BaZrV2O8 (P-3m1)

This crystal was derived from BaHfV2O8 (P-3m1; itself a constructed crystal) by replacing Hf by Zr.

Structure relaxed by HSE06 in our DFT code. Relaxed separately: r2SCAN (our DFT code), the hybrid HISS+SOC (our DFT code) and PBEsol+U (our DFT code; an effective U of 3.1 eV on V d (orthogonalised atomic orbitals)).

Computing times, on virtual CPUs of a shared AMD EPYC server
Method | k-points | One run
HSE06 (our DFT code) | 5×5×4 | 50 s on 2 CPUs
r2SCAN (our DFT code) | 5×5×4 | 23 s on 1 CPU
PBEsol+U (our DFT code) | 5×5×4 | 54 s on 1 CPU
r2SCAN+rVV10 (our DFT code) | 5×5×4 | 48 s on 2 CPUs
HISS+SOC (our DFT code) | 3×3×2 | 2.6 min on 2 CPUs
HSE06+BSE (VASP) | 5×5×3 | not given
One run is the wall time to compute the 12-atom cell from scratch, at fixed geometry with those k-points, plus any analysis of its bands, orbitals and charges, which differs between methods. Semilocal runs correct the energies, forces and stresses of HISS+SOC (our DFT code) for a coarse k-mesh, and a single run's time leaves them out. The time of a method with +BSE in its name includes its semilocal bands and screening, but not the run whose gap it borrows.

HISS is a doubly range-separated hybrid on PBE, with exact exchange only at middle range.

{"space_group": "P-3m1 (No. 164)", "abc_angstrom": [5.621, 5.621, 7.325], "angles": [90, 90, 120], "sites": [["O", "2d", 0.3333, 0.6667, 0.0277], ["O", "6i", 0.1651, 0.3302, 0.3211], ["V", "2d", 0.3333, 0.6667, 0.2493], ["Ba", "1a", 0, 0, 0], ["Zr", "1b", 0, 0, 0.5]]}

At 0 K, HSE06 finds no imaginary vibration at the zone centre, though PBEsol in the program VASP finds it unstable, with imaginary vibration at the zone centre (down to 32i cm⁻¹).

Property | HSE06 | r2SCAN | HISS+SOC | PBEsol+U
Band gap (eV) | 4.64 | 3.44 | 5.45 | 3.11
Formation energy (eV/atom) | −2.969 | −3.081 | n/a | n/a
Volume per atom (Å³) | 16.70 | 16.71 | 16.52 | 16.48
Bulk modulus (GPa) | n/a | n/a | 72 | 69
Harmonic-mean electron mass (m_e) | n/a | 1.133 | 1.056 | 1.115
Long-wavelength refractive index | n/a | n/a | n/a | 2.00
Shear modulus (GPa) | n/a | n/a | 31 | 27
Debye temperature from elasticity (K) | n/a | n/a | 374 | 346
Highest TO phonon at Γ (cm⁻¹) | 1004 | 981 | 1034 | 965

In HSE06 the gap is direct. Excitons were added by the Bethe-Salpeter equation (HSE06+BSE, in VASP), on PBEsol bands moved rigidly to the gap of HSE06. In tests, such excitons' binding energies lay up to 35% above those of published calculations. The ions are held still. In a polar crystal their screening weakens the real binding, at times severalfold if it is well under 1 eV. The equation's k-mesh and limited bands can put its refractive index 5% off, or 10% near the absorption edge. HSE06's gap is often 1 to 3 eV too narrow in a wide-gap crystal, and about 1 eV in a thin film, which puts the excitons too low by as much, and an index up to 15% too high. In HSE06+BSE, the lowest direct exciton's binding energy is 1.16 eV, the lowest bright exciton's energy is 3.60 eV and the mean refractive index at 589 nm is 2.06. The binding energy counts from the smallest direct gap, and that exciton is dark or weak.